Relaxed crystal structures

CuRuO5 (I4/mmm), relaxed in r2SCAN+rVV10:
{"group": "I4/mmm", "cell": {"a": 5.081, "c": 15.274}, "sites": [["Cu", "4e", 0, 0, 0.1076], ["Ru", "4e", 0, 0, 0.3674], ["O", "4e", 0, 0, 0.2558], ["O", "16m", 0.2424, 0.2424, 0.3951]]}

CuRuO5 (C2/c), relaxed in r2SCAN+rVV10:
{"group": "C2/c", "cell": {"a": 7.112, "b": 8.517, "c": 6.559, "beta": 107.11}, "sites": [["Cu", "4b", 0, 0.5, 0], ["Ru", "4e", 0, 0.1702, 0.25], ["O", "4e", 0, 0.5793, 0.25], ["O", "8f", 0.1709, 0.0649, 0.4369], ["O", "8f", 0.1127, 0.2977, 0.1162]]}

CuRuO5 (Cmcm), relaxed in r2SCAN+rVV10:
{"group": "Cmcm", "cell": {"a": 2.937, "b": 16.403, "c": 6.487}, "sites": [["Cu", "4c", 0, 0.0884, 0.25], ["Ru", "4c", 0, 0.3935, 0.25], ["O", "4c", 0, 0.6585, 0.25], ["O", "4c", 0, 0.517, 0.25], ["O", "4c", 0, 0.2921, 0.25], ["O", "8f", 0, 0.0894, 0.561]]}

CuRuO4 (Cmcm), relaxed in r2SCAN+rVV10:
{"group": "Cmcm", "cell": {"a": 2.892, "b": 14.747, "c": 6.209}, "sites": [["Ru", "4c", 0, 0.1213, 0.25], ["Cu", "4c", 0, 0.3879, 0.25], ["O", "4c", 0, 0.7065, 0.25], ["O", "4c", 0, 0.5338, 0.25], ["O", "8f", 0, 0.1203, 0.5529]]}

CuRuO4 (P21/c), relaxed in r2SCAN+rVV10:
{"group": "P2_1/c", "cell": {"a": 5.994, "b": 4.447, "c": 5.471, "beta": 124.56}, "sites": [["Cu", "2a", 0, 0, 0], ["Ru", "2b", 0.5, 0, 0], ["O", "4e", 0.1639, 0.3016, 0.3079], ["O", "4e", 0.653, 0.2877, 0.3151]]}

CuRuO5 (P2/m), relaxed in r2SCAN+rVV10:
{"group": "P2/m", "cell": {"a": 12.393, "b": 3.039, "c": 40.761, "beta": 95.25}, "sites": [["Cu", "2m", 0.0125, 0, 0.1482], ["Cu", "2m", 0.064, 0, 0.3049], ["Cu", "2m", 0.1127, 0, 0.461], ["Cu", "2m", 0.1616, 0, 0.6175], ["Cu", "2m", 0.2115, 0, 0.7745], ["Cu", "2m", 0.2885, 0, 0.2258], ["Cu", "2m", 0.3384, 0, 0.3826], ["Cu", "2m", 0.3873, 0, 0.539], ["Cu", "2m", 0.4359, 0, 0.6949], ["Cu", "2m", 0.4866, 0, 0.8513], ["Ru", "2n", 0.0388, 0.5, 0.2265], ["Ru", "2n", 0.0886, 0.5, 0.383], ["Ru", "2n", 0.1373, 0.5, 0.5391], ["Ru", "2n", 0.186, 0.5, 0.6959], ["Ru", "2n", 0.2387, 0.5, 0.8549], ["Ru", "2n", 0.2617, 0.5, 0.1463], ["Ru", "2n", 0.314, 0.5, 0.3043], ["Ru", "2n", 0.3627, 0.5, 0.4609], ["Ru", "2n", 0.4113, 0.5, 0.6168], ["Ru", "2n", 0.4607, 0.5, 0.7731], ["O", "2m", 0.0075, 0, 0.915], ["O", "2m", 0.0323, 0, 0.1964], ["O", "2m", 0.0458, 0, 0.2573], ["O", "2m", 0.0744, 0, 0.0711], ["O", "2m", 0.0803, 0, 0.3523], ["O", "2m", 0.097, 0, 0.4137], ["O", "2m", 0.1289, 0, 0.5084], ["O", "2m", 0.1458, 0, 0.5698], ["O", "2m", 0.1776, 0, 0.6651], ["O", "2m", 0.194, 0, 0.7266], ["O", "2m", 0.2319, 0, 0.8228], ["O", "2m", 0.245, 0, 0.8836], ["O", "2m", 0.2586, 0, 0.1181], ["O", "2m", 0.2658, 0, 0.1778], ["O", "2m", 0.3064, 0, 0.2736], ["O", "2m", 0.3219, 0, 0.3351], ["O", "2m", 0.3543, 0, 0.4302], ["O", "2m", 0.3709, 0, 0.4916], ["O", "2m", 0.4028, 0, 0.5862], ["O", "2m", 0.4198, 0, 0.6475], ["O", "2m", 0.4534, 0, 0.7423], ["O", "2m", 0.4643, 0, 0.0887], ["O", "2m", 0.4653, 0, 0.9299], ["O", "2m", 0.4667, 0, 0.8031], ["O", "2n", 0.0094, 0.5, 0.4614], ["O", "2n", 0.0085, 0.5, 0.9857], ["O", "2n", 0.0392, 0.5, 0.6949], ["O", "2n", 0.0582, 0.5, 0.6176], ["O", "2n", 0.0861, 0.5, 0.8559], ["O", "2n", 0.1084, 0.5, 0.775], ["O", "2n", 0.1093, 0.5, 0.1421], ["O", "2n", 0.1673, 0.5, 0.3041], ["O", "2n", 0.1858, 0.5, 0.2273], ["O", "2n", 0.1938, 0.5, 0.9479], ["O", "2n", 0.2161, 0.5, 0.4607], ["O", "2n", 0.2277, 0.5, 0.0269], ["O", "2n", 0.2352, 0.5, 0.3831], ["O", "2n", 0.2647, 0.5, 0.6169], ["O", "2n", 0.2835, 0.5, 0.0527], ["O", "2n", 0.2838, 0.5, 0.5393], ["O", "2n", 0.2905, 0.5, 0.9545], ["O", "2n", 0.3138, 0.5, 0.7729], ["O", "2n", 0.3326, 0.5, 0.6957], ["O", "2n", 0.392, 0.5, 0.2252], ["O", "2n", 0.3931, 0.5, 0.8588], ["O", "2n", 0.4135, 0.5, 0.1479], ["O", "2n", 0.4419, 0.5, 0.3825], ["O", "2n", 0.4608, 0.5, 0.3054], ["O", "2n", 0.4643, 0.5, 0.0091], ["O", "2n", 0.4906, 0.5, 0.5386]]}

CuRuO5 (P21/c), relaxed in r2SCAN+rVV10:
{"group": "P2_1/n", "cell": {"a": 12.03, "b": 4.789, "c": 5.114, "beta": 105.32}, "sites": [["Ru", "4e", 0.1324, 0.2887, 0.2892], ["Cu", "4e", 0.6466, 0.7353, 0.2834], ["O", "4e", 0.0046, 0.0915, 0.256], ["O", "4e", 0.1119, 0.3987, 0.9595], ["O", "4e", 0.5883, 0.9162, 0.9419], ["O", "4e", 0.2967, 0.4181, 0.3669], ["O", "4e", 0.7967, 0.8973, 0.3825]]}

CuRuO5 (P2/m), relaxed in r2SCAN+rVV10:
{"group": "P2/m", "cell": {"a": 6.204, "b": 3.049, "c": 40.248, "beta": 93.81}, "sites": [["Cu", "2m", 0.0755, 0, 0.1474], ["Cu", "2m", 0.1569, 0, 0.3042], ["Cu", "2m", 0.2324, 0, 0.4609], ["Cu", "2m", 0.3047, 0, 0.6181], ["Cu", "2m", 0.382, 0, 0.7757], ["Ru", "2n", 0.1187, 0.5, 0.2257], ["Ru", "2n", 0.1958, 0.5, 0.3824], ["Ru", "2n", 0.2675, 0.5, 0.5395], ["Ru", "2n", 0.343, 0.5, 0.6968], ["Ru", "2n", 0.4269, 0.5, 0.856], ["O", "2m", 0.1128, 0, 0.1956], ["O", "2m", 0.1243, 0, 0.2565], ["O", "2m", 0.1869, 0, 0.3517], ["O", "2m", 0.2056, 0, 0.4132], ["O", "2m", 0.2544, 0, 0.5087], ["O", "2m", 0.2776, 0, 0.5702], ["O", "2m", 0.3342, 0, 0.6659], ["O", "2m", 0.35, 0, 0.7275], ["O", "2m", 0.4225, 0, 0.8241], ["O", "2m", 0.4307, 0, 0.8841], ["O", "2n", 0.0258, 0.5, 0.4611], ["O", "2n", 0.0495, 0.5, 0.695], ["O", "2n", 0.0976, 0.5, 0.6187], ["O", "2n", 0.1198, 0.5, 0.8544], ["O", "2n", 0.176, 0.5, 0.7764], ["O", "2n", 0.265, 0.5, 0.1411], ["O", "2n", 0.364, 0.5, 0.303], ["O", "2n", 0.4125, 0.5, 0.2265], ["O", "2n", 0.4396, 0.5, 0.4605], ["O", "2n", 0.489, 0.5, 0.3827], ["O", "2m", 1.0188, 0, 0.0864], ["O", "2m", 0.1807, 0, 0.0715], ["O", "2n", 0.4951, 0.5, 0.0351], ["O", "2n", 0.6608, 0.5, 0.0525], ["O", "2m", 0.9027, 1, -0.0003]]}

RuO4 (I-43m), relaxed in r2SCAN+rVV10:
{"group": "I-43m", "cell": {"a": 5.475}, "sites": [["Ru", "2a", 0, 0, 0], ["O", "8c", 0.1775, 0.1775, 0.1775]]}

CuRuO4 (P2/c), relaxed in r2SCAN+rVV10:
{"group": "P2/c", "cell": {"a": 4.416, "b": 5.487, "c": 4.911, "beta": 90.83}, "sites": [["Cu", "2e", 0, 0.1573, 0.25], ["Ru", "2f", 0.5, 0.6656, 0.25], ["O", "4g", 0.2418, 0.1145, 0.59], ["O", "4g", 0.2665, 0.39, 0.0728]]}

CuRuO5 (P-1), relaxed in r2SCAN+rVV10:
{"group": "P-1", "cell": {"a": 4.45, "b": 35.537, "c": 4.872, "alpha": 89.58, "beta": 92.12, "gamma": 90.29}, "sites": [["Cu", "2i", -0.0116, 0.1413, 0.2684], ["Cu", "2i", -0.0091, 0.2426, 0.763], ["Cu", "2i", -0.0077, 0.2926, 0.2606], ["Cu", "2i", -0.0038, 0.3978, 0.7552], ["Cu", "2i", -0.002, 0.4474, 0.2527], ["Ru", "2i", 0.4883, 0.1625, 0.7669], ["Ru", "2i", 0.4899, 0.2162, 0.2644], ["Ru", "2i", 0.4933, 0.3194, 0.7593], ["Ru", "2i", 0.4952, 0.3708, 0.2566], ["Ru", "2i", 0.499, 0.4743, 0.7513], ["O", "2i", 0.2351, 0.1309, 0.5871], ["O", "2i", 0.7411, 0.1312, 0.9489], ["O", "2i", 0.2327, 0.2854, 0.5997], ["O", "2i", 0.7515, 0.2854, 0.9222], ["O", "2i", 0.2387, 0.4403, 0.5916], ["O", "2i", 0.7569, 0.4403, 0.9145], ["O", "2i", 0.7508, 0.2498, 0.4236], ["O", "2i", 0.2303, 0.2497, 0.1021], ["O", "2i", 0.7557, 0.4048, 0.4162], ["O", "2i", 0.237, 0.4047, 0.0936], ["O", "2i", 0.2588, 0.1732, 0.0782], ["O", "2i", 0.7175, 0.1733, 0.4546], ["O", "2i", 0.2618, 0.3281, 0.0783], ["O", "2i", 0.7253, 0.3281, 0.4394], ["O", "2i", 0.2671, 0.483, 0.0705], ["O", "2i", 0.7316, 0.483, 0.4313], ["O", "2i", 0.7197, 0.207, 0.9473], ["O", "2i", 0.2589, 0.207, 0.5824], ["O", "2i", 0.7272, 0.3621, 0.9375], ["O", "2i", 0.2625, 0.3621, 0.5766], ["O", "2i", 0.2049, 0.0738, 0.0689], ["O", "2i", 0.4006, 0.0601, -0.0622], ["O", "2i", 0.7323, 0.0816, 0.4421], ["O", "2i", 0.8662, 0.0561, 0.5551], ["O", "2i", -0.0987, 0.0069, 0.064]]}

CuRuO5 (P21212), relaxed in r2SCAN+rVV10:
{"group": "P2_12_12", "cell": {"a": 4.471, "b": 4.454, "c": 30.868}, "sites": [["Cu", "2a", 0, 0, 0.071], ["Cu", "2a", 0, 0, 0.2664], ["Cu", "2a", 0, 0, 0.3593], ["Cu", "2a", 0, 0, 0.8757], ["Ru", "2a", 0, 0, 0.1677], ["Ru", "2a", 0, 0, 0.6748], ["Ru", "2a", 0, 0, 0.7776], ["Ru", "2a", 0, 0, 0.9724], ["O", "4c", 0.2375, 0.7095, 0.5334], ["O", "4c", 0.2699, 0.7717, 0.5713], ["O", "4c", 0.1952, 0.1991, 0.927], ["O", "4c", 0.1949, 0.1992, 0.1225], ["O", "4c", 0.1898, 0.1961, 0.7307], ["O", "4c", 0.2041, 0.2077, 0.0216], ["O", "4c", 0.2032, 0.208, 0.2173], ["O", "4c", 0.2018, 0.2065, 0.8263], ["O", "4c", 0.2133, 0.2223, 0.3154], ["O", "4c", 0.293, 0.7168, 0.3646]]}
